Relaxed structures: Si0.25Ge0.75/Si0.8125Ge0.1875 on Si0.75Ge0.25(001)

Each layer is strained to the substrate's lattice, and an alloy is one quasirandom cell.

A superlattice of the two layers (Ge47Si49), relaxed in r2SCAN:
96
Lattice="7.7584 0 0 0 7.7584 0 0 0 33.3602" pbc="T T T"
Ge 7.75 0 0.714
Ge 0.007 3.878 0.694
Ge 3.872 3.885 0.692
Ge 3.889 7.752 0.698
Ge 1.946 0.005 2.14
Ge 1.938 3.875 2.14
Ge 5.821 3.9 2.138
Ge 5.814 7.739 2.174
Ge 1.96 1.943 3.594
Ge 5.798 1.955 3.589
Ge 1.935 5.817 3.561
Si 5.823 5.805 3.558
Ge 7.755 1.944 5.03
Si 3.882 1.971 4.995
Ge 3.904 5.784 4.961
Ge 7.732 5.813 4.986
Ge 3.889 0.015 6.352
Si 0.015 3.894 6.406
Si 3.862 3.863 6.377
Si 7.747 7.742 6.385
Si 1.946 3.886 7.742
Ge 5.811 3.907 7.771
Ge 5.836 7.726 7.795
Ge 1.92 7.75 7.764
Ge 5.822 1.943 9.189
Ge 1.935 1.972 9.164
Ge 1.966 5.785 9.185
Si 5.794 5.811 9.208
Ge 0 1.95 10.62
Ge 3.878 1.944 10.611
Si 3.9 5.813 10.582
Ge 7.736 5.807 10.593
Ge 3.892 3.915 12.017
Ge 3.88 7.721 12.005
Ge 7.757 7.753 12.038
Ge 7.745 3.883 12.06
Ge 1.951 3.884 13.457
Ge 5.807 3.907 13.505
Ge 5.809 7.731 13.477
Ge 1.949 7.754 13.463
Ge 1.975 1.945 14.904
Ge 5.785 1.93 14.914
Ge 1.94 5.814 14.894
Si 5.817 5.83 14.902
Ge 0.003 1.939 16.326
Si 3.877 1.938 16.337
Ge 3.901 5.822 16.312
Ge 7.736 5.822 16.313
Si 3.853 0.019 17.687
Si 3.902 3.862 17.685
Si 7.735 3.884 17.705
Si 0.026 7.755 17.708
Si 5.813 3.896 19.05
Ge 5.813 7.742 19.049
Si 1.945 -0.001 19.07
Ge 1.945 3.88 19.067
Si 1.943 1.917 20.443
Si 1.948 5.842 20.441
Si 5.811 5.796 20.429
Ge 5.816 1.966 20.454
Si 0.027 1.939 21.805
Si 3.853 1.94 21.818
Si 3.885 5.819 21.788
Si 7.753 5.819 21.766
Si 0.004 3.889 23.126
Si 3.876 3.887 23.148
Si 7.755 7.749 23.126
Si 3.884 7.75 23.148
Si 5.829 -0.001 24.488
Si 1.931 3.909 24.471
Si 5.829 3.88 24.487
Si 1.931 7.729 24.472
Ge 1.913 1.944 25.831
Si 5.846 1.937 25.833
Si 1.914 5.816 25.832
Si 5.845 5.822 25.833
Ge 3.907 1.941 27.23
Si 7.734 1.941 27.227
Si 0.004 5.819 27.201
Ge 3.875 5.819 27.2
Si 3.902 3.89 28.602
Si 7.736 3.888 28.557
Si 0.023 7.752 28.555
Si 3.855 7.75 28.598
Si 1.93 0.001 29.948
Si 5.829 3.912 29.935
Ge 5.827 7.725 29.932
Ge 1.93 3.878 29.954
Si 1.935 1.912 31.33
Ge 5.823 1.965 31.318
Si 1.932 5.846 31.323
Si 5.827 5.796 31.333
Si 0.018 1.935 32.685
Si 3.861 1.938 32.679
Si 0.003 5.823 32.674
Si 3.877 5.82 32.654
